Relaxed point defects in Mg2Ti3O8 (P63mc)

Each is one defect in a periodic cell, named by the atoms that it adds and removes. Nearby atoms may have rearranged, and its site needn't be the most stable one. Unless it was free, the lattice is the bulk crystal's, which may come from another functional.

Mo in place of one Ti atom (Mg12MoO48Ti17, atomic moments summing to 1.9 μB), loosely relaxed in r2SCAN:
78
Lattice="-8.8731 -5.1229 0 0 -10.2458 0 -5.9154 0 9.3406" pbc="T T T"
Mg -2.952 -1.718 0.058
O -7.231 -12.914 0.482
O -8.87 -10.062 0.477
O -2.954 -10.054 0.475
O -7.554 -7.785 0.476
O -4.268 -7.779 0.481
O -1.638 -7.78 0.481
O -5.915 -4.941 0.483
O -4.606 -2.669 0.48
O -1.303 -2.67 0.479
O -5.915 -10.251 0.605
O -8.869 -5.126 0.609
O -2.958 -5.13 0.614
Ti -5.914 -11.918 1.618
Ti -7.359 -9.418 1.62
Ti -4.468 -9.411 1.616
Ti -1.442 -9.415 1.618
Ti -8.866 -6.797 1.617
Ti -2.953 -6.794 1.633
Ti -7.426 -4.292 1.632
Ti -4.401 -4.295 1.63
Ti -1.508 -4.294 1.62
O -4.455 -11.092 2.54
O -10.327 -5.971 2.54
O -2.954 -3.441 2.545
O -8.872 -13.7 2.559
O -10.373 -11.09 2.556
O -7.362 -11.09 2.553
O -5.912 -8.575 2.55
O -7.421 -5.97 2.554
O -4.407 -5.967 2.559
O -8.866 -8.544 2.674
O -2.956 -8.546 2.676
O -5.916 -3.421 2.682
Mg -8.867 -11.958 3.679
Mg -5.919 -6.839 3.677
Mg -2.956 -1.703 3.678
Mg -8.868 -8.529 4.663
Mg -2.963 -8.549 4.665
Mg -5.932 -3.406 4.677
O -10.187 -12.732 5.13
O -8.856 -10.427 5.131
O -10.516 -7.592 5.139
O -7.226 -7.589 5.14
O -4.598 -7.59 5.14
O -11.83 -5.318 5.138
O -5.928 -5.31 5.137
O -4.281 -2.46 5.135
O -7.57 -12.705 5.154
O -11.906 -10.204 5.227
O -5.913 -10.243 5.292
O -8.876 -5.125 5.291
Ti -11.868 -8.569 6.244
Ti -4.428 -5.939 6.248
Mo -10.391 -11.077 6.346
Ti -7.364 -11.087 6.317
Ti -5.924 -8.571 6.29
Ti -10.326 -5.961 6.291
Ti -7.439 -5.961 6.303
Ti -8.871 -3.449 6.317
Ti -4.466 -0.82 6.305
O -13.34 -14.525 7.226
O -13.279 -9.412 7.225
O -7.374 -9.401 7.224
O -8.882 -6.803 7.227
O -10.335 -4.283 7.221
O -7.408 -4.296 7.224
O -5.897 -1.685 7.222
O -11.864 -11.948 7.256
O -10.375 -9.362 7.253
O -11.836 -6.819 7.343
O -5.931 -6.831 7.344
O -8.799 -11.997 7.408
Mg -11.836 -13.682 8.368
Mg -8.862 -8.526 8.368
Mg -5.908 -3.422 8.354
Mg -14.782 -11.958 9.336
Mg -11.828 -6.837 9.336

Mo in place of one Ti atom (Mg12MoO48Ti17, charge +1, atomic moments summing to 0.9 μB), loosely relaxed in r2SCAN:
78
Lattice="-8.8731 -5.1229 0 0 -10.2458 0 -5.9154 0 9.3406" pbc="T T T"
Mg -8.864 -11.959 0.015
Mg -5.913 -6.844 0.02
Mg -2.953 -1.719 0.068
O -7.225 -12.916 0.469
O -8.873 -10.065 0.483
O -2.952 -10.058 0.474
O -7.556 -7.792 0.482
O -4.268 -7.786 0.481
O -1.638 -7.783 0.476
O -5.914 -4.949 0.486
O -4.603 -2.675 0.477
O -1.307 -2.674 0.482
O -5.918 -10.254 0.608
O -8.871 -5.133 0.613
O -2.956 -5.132 0.62
Ti -5.914 -11.922 1.613
Ti -7.361 -9.423 1.627
Ti -4.467 -9.418 1.618
Ti -1.442 -9.42 1.622
Ti -8.869 -6.803 1.621
Ti -2.953 -6.799 1.627
Ti -7.426 -4.298 1.628
Ti -4.401 -4.301 1.635
Ti -1.508 -4.299 1.632
O -4.456 -11.098 2.541
O -10.326 -5.973 2.549
O -8.869 -13.702 2.557
O -10.376 -11.094 2.563
O -7.365 -11.098 2.558
O -5.911 -8.583 2.559
O -7.42 -5.972 2.555
O -4.407 -5.972 2.563
O -2.957 -3.451 2.558
O -8.867 -8.551 2.688
O -2.957 -8.55 2.676
O -5.917 -3.421 2.678
Mg -8.873 -11.967 3.666
Mg -5.923 -6.847 3.65
Mg -2.957 -1.712 3.663
Mg -2.962 -8.537 4.649
Mg -8.866 -8.521 4.668
Mg -5.937 -3.364 4.65
O -10.182 -12.736 5.135
O -11.833 -5.311 5.147
O -5.902 -5.276 5.124
O -7.572 -12.681 5.165
O -8.937 -10.433 5.181
O -10.52 -7.588 5.155
O -7.22 -7.568 5.152
O -4.585 -7.57 5.163
O -4.28 -2.451 5.156
O -11.859 -10.227 5.269
O -5.919 -10.243 5.293
O -8.874 -5.135 5.286
Ti -4.527 -5.883 6.202
Mo -10.407 -11.079 6.346
Ti -7.321 -11.089 6.343
Ti -5.909 -8.563 6.295
Ti -11.855 -8.532 6.282
Ti -7.493 -5.987 6.333
Ti -10.346 -5.93 6.282
Ti -8.86 -3.458 6.303
Ti -4.462 -0.809 6.301
O -13.329 -14.515 7.224
O -13.277 -9.408 7.225
O -10.381 -9.359 7.248
O -7.372 -9.389 7.213
O -8.884 -6.797 7.243
O -10.331 -4.276 7.22
O -7.409 -4.292 7.215
O -5.912 -1.67 7.246
O -11.726 -11.927 7.254
O -11.841 -6.808 7.349
O -5.901 -6.808 7.339
O -8.843 -11.966 7.387
Mg -11.828 -13.704 8.394
Mg -8.863 -8.537 8.386
Mg -5.911 -3.431 8.38

Mo in place of one Ti atom (Mg32MoO128Ti47, charge +2), loosely relaxed in r2SCAN:
208
Lattice="0 -10.2458 -9.3406 0 -10.2458 9.3406 -11.8308 0 -9.3406" pbc="T T T"
O -10.386 -11.079 -16.126
Mg -11.82 -6.834 -15.027
Mg -8.902 -8.531 -14.011
O -10.202 -12.707 -13.532
O -8.885 -10.429 -13.525
O -10.549 -7.572 -13.517
O -5.924 -10.226 -13.396
Ti -8.856 -13.699 -12.371
Ti -10.399 -11.124 -12.408
Ti -7.38 -11.072 -12.381
Ti -5.974 -8.53 -12.407
Ti -11.792 -8.611 -12.336
Ti -10.277 -5.984 -12.341
O -10.336 -14.523 -11.461
O -5.917 -11.919 -11.478
O -7.383 -9.4 -11.458
O -10.351 -4.283 -11.472
O -10.39 -9.404 -11.436
O -4.479 -9.383 -11.44
O -8.886 -6.794 -11.442
O -8.88 -11.956 -11.33
Mg -5.919 -13.654 -10.324
Mg -8.87 -8.539 -10.302
Mg -11.8 -3.392 -10.3
Mg -8.879 -11.946 -9.319
Mg -2.959 -11.949 -9.302
Mg -5.921 -6.824 -9.326
O -10.194 -18.022 -8.861
O -5.918 -15.169 -8.875
O -10.525 -12.897 -8.867
O -7.23 -12.897 -8.874
O -4.608 -12.9 -8.876
O -8.875 -10.048 -8.858
O -2.963 -10.045 -8.871
O -10.189 -7.774 -8.863
O -7.562 -7.774 -8.858
O -4.276 -7.77 -8.86
O -11.829 -4.923 -8.867
O -5.919 -4.926 -8.864
O -10.515 -2.648 -8.859
O -8.879 -15.363 -8.731
O -5.922 -10.236 -8.73
O -0.003 -10.238 -8.727
O -8.878 -5.118 -8.725
Ti -10.39 -19.65 -7.715
Ti -8.875 -17.032 -7.723
Ti -10.323 -14.527 -7.723
Ti -7.43 -14.525 -7.722
Ti -4.407 -14.53 -7.73
Ti -5.918 -11.91 -7.725
Ti -0.004 -11.909 -7.715
Ti -10.387 -9.407 -7.713
Ti -7.365 -9.406 -7.71
Ti -4.475 -9.406 -7.722
Ti -1.452 -9.406 -7.723
Ti -8.875 -6.788 -7.715
Ti -2.963 -6.785 -7.714
Ti -10.321 -4.281 -7.706
Ti -7.431 -4.284 -7.725
O -10.327 -16.199 -6.786
O -7.418 -16.202 -6.799
O -4.419 -16.205 -6.801
O -8.874 -13.682 -6.795
O -2.961 -13.683 -6.804
O -10.379 -11.081 -6.79
O -7.369 -11.083 -6.789
O -4.46 -11.083 -6.8
O -1.465 -11.084 -6.799
O -5.915 -8.566 -6.779
O -0.008 -8.566 -6.782
O -10.332 -5.958 -6.787
O -7.421 -5.955 -6.785
O -4.415 -5.954 -6.78
O -8.874 -3.44 -6.785
O -8.88 -18.775 -6.658
O -5.918 -13.655 -6.668
O -8.875 -8.531 -6.655
O -2.962 -8.532 -6.661
O -5.922 -3.407 -6.665
Mg -5.919 -17.07 -5.677
Mg -2.964 -11.954 -5.672
Mg -8.877 -11.945 -5.671
Mg -5.922 -6.836 -5.68
Mg -8.881 -1.698 -5.67
Mg -0.017 -13.654 -4.676
Mg -11.828 -13.637 -4.681
Mg -5.919 -13.648 -4.68
Mg -2.974 -8.555 -4.681
Mg -8.874 -8.531 -4.666
Mg -5.96 -3.389 -4.694
O -7.25 -17.83 -4.193
O -4.618 -17.826 -4.19
O -5.939 -15.55 -4.198
O -0.004 -15.556 -4.198
O -10.188 -12.705 -4.197
O -7.567 -12.707 -4.191
O -4.277 -12.707 -4.195
O -1.653 -12.705 -4.194
O -8.879 -10.431 -4.188
O -2.963 -10.44 -4.198
O -10.527 -7.588 -4.188
O -7.224 -7.568 -4.185
O -4.579 -7.559 -4.166
O -1.353 -7.53 -4.194
O -5.898 -5.286 -4.198
O -0.071 -5.309 -4.195
O -7.584 -2.458 -4.191
O -4.288 -2.494 -4.198
O -8.892 -15.372 -4.056
O -2.969 -15.373 -4.064
O -5.92 -10.238 -4.058
O 0.001 -10.23 -4.056
O -8.885 -5.13 -4.053
O -2.935 -5.137 -4.088
Ti -7.406 -16.15 -3.06
Ti -8.903 -13.686 -3.057
Ti -7.37 -11.093 -3.051
Ti -1.461 -11.079 -3.06
Ti -11.827 -8.559 -3.057
Ti -10.383 -5.924 -3.059
Ti -4.565 -5.936 -3.076
Mo -1.581 -5.921 -3.081
Ti -3.058 -3.322 -3.077
Ti -4.405 -16.202 -3.045
Ti -1.54 -16.21 -3.045
Ti -2.963 -13.7 -3.047
Ti -10.381 -11.067 -3.043
Ti -4.47 -11.097 -3.047
Ti -5.923 -8.608 -3.033
Ti -7.525 -6.007 -3.016
Ti -4.494 -0.732 -3.013
O -2.972 -17.044 -2.114
O -7.434 -14.518 -2.119
O -4.422 -14.53 -2.125
O -1.512 -14.534 -2.125
O -5.923 -11.922 -2.122
O -0.012 -11.923 -2.125
O -10.389 -9.405 -2.117
O -7.368 -9.398 -2.116
O -4.461 -9.404 -2.122
O -1.466 -9.392 -2.131
O -8.898 -6.806 -2.098
O -2.861 -6.801 -2.102
O -1.459 -4.37 -2.104
O -7.42 -4.294 -2.128
O -4.378 -4.305 -2.114
O -5.936 -17.064 -1.994
O -0.012 -17.071 -1.992
O -8.883 -11.953 -1.991
O -2.962 -11.95 -1.993
O -5.906 -6.811 -1.983
O -0.039 -6.81 -1.988
O -2.974 -1.727 -1.983
Mg -2.959 -18.77 -0.966
Mg -5.917 -13.656 -0.979
Mg -0.013 -13.656 -0.978
Mg -2.96 -8.58 -0.957
Mg -8.887 -8.549 -0.968
Mg -0.005 -17.069 0.015
Mg -2.961 -11.954 0.014
Mg -8.873 -11.947 0.019
Mg -5.917 -6.828 0.04
Mg -0.008 -6.825 0.036
O -1.648 -18.017 0.479
O -0.006 -15.171 0.478
O -7.23 -12.898 0.472
O -4.606 -12.897 0.476
O -1.318 -12.897 0.479
O -2.962 -10.061 0.488
O -8.879 -10.05 0.481
O -7.568 -7.777 0.473
O -4.268 -7.783 0.468
O -1.65 -7.785 0.477
O -1.311 -2.656 0.463
O -2.962 -15.361 0.617
O -5.92 -10.238 0.615
O -0.005 -10.238 0.617
O -2.959 -5.122 0.599
Ti -4.407 -14.527 1.623
Ti -1.515 -14.527 1.625
Ti -5.921 -11.91 1.613
Ti -0.001 -11.91 1.616
Ti -7.368 -9.407 1.628
Ti -4.473 -9.409 1.633
Ti -1.45 -9.408 1.636
Ti -2.962 -6.788 1.619
Ti -1.515 -4.284 1.614
O -5.921 -8.558 2.55
O -1.505 -5.959 2.541
O -1.507 -16.201 2.558
O -2.963 -13.684 2.558
O -7.374 -11.08 2.552
O -4.47 -11.082 2.559
O -1.452 -11.082 2.563
O -0.003 -8.562 2.555
O -0.003 -13.656 2.68
O -2.964 -8.534 2.684
O -0.007 -3.409 2.678
Mg -2.955 -11.942 3.663
Mg -0.01 -6.83 3.668
Mg -2.972 -8.539 4.676
O -1.661 -12.746 5.174
O -2.977 -10.45 5.156
O -1.324 -7.585 5.15
O -0.011 -10.244 5.281
Ti -1.434 -11.051 6.305
O -0.007 -11.927 7.213
O -1.467 -9.41 7.224
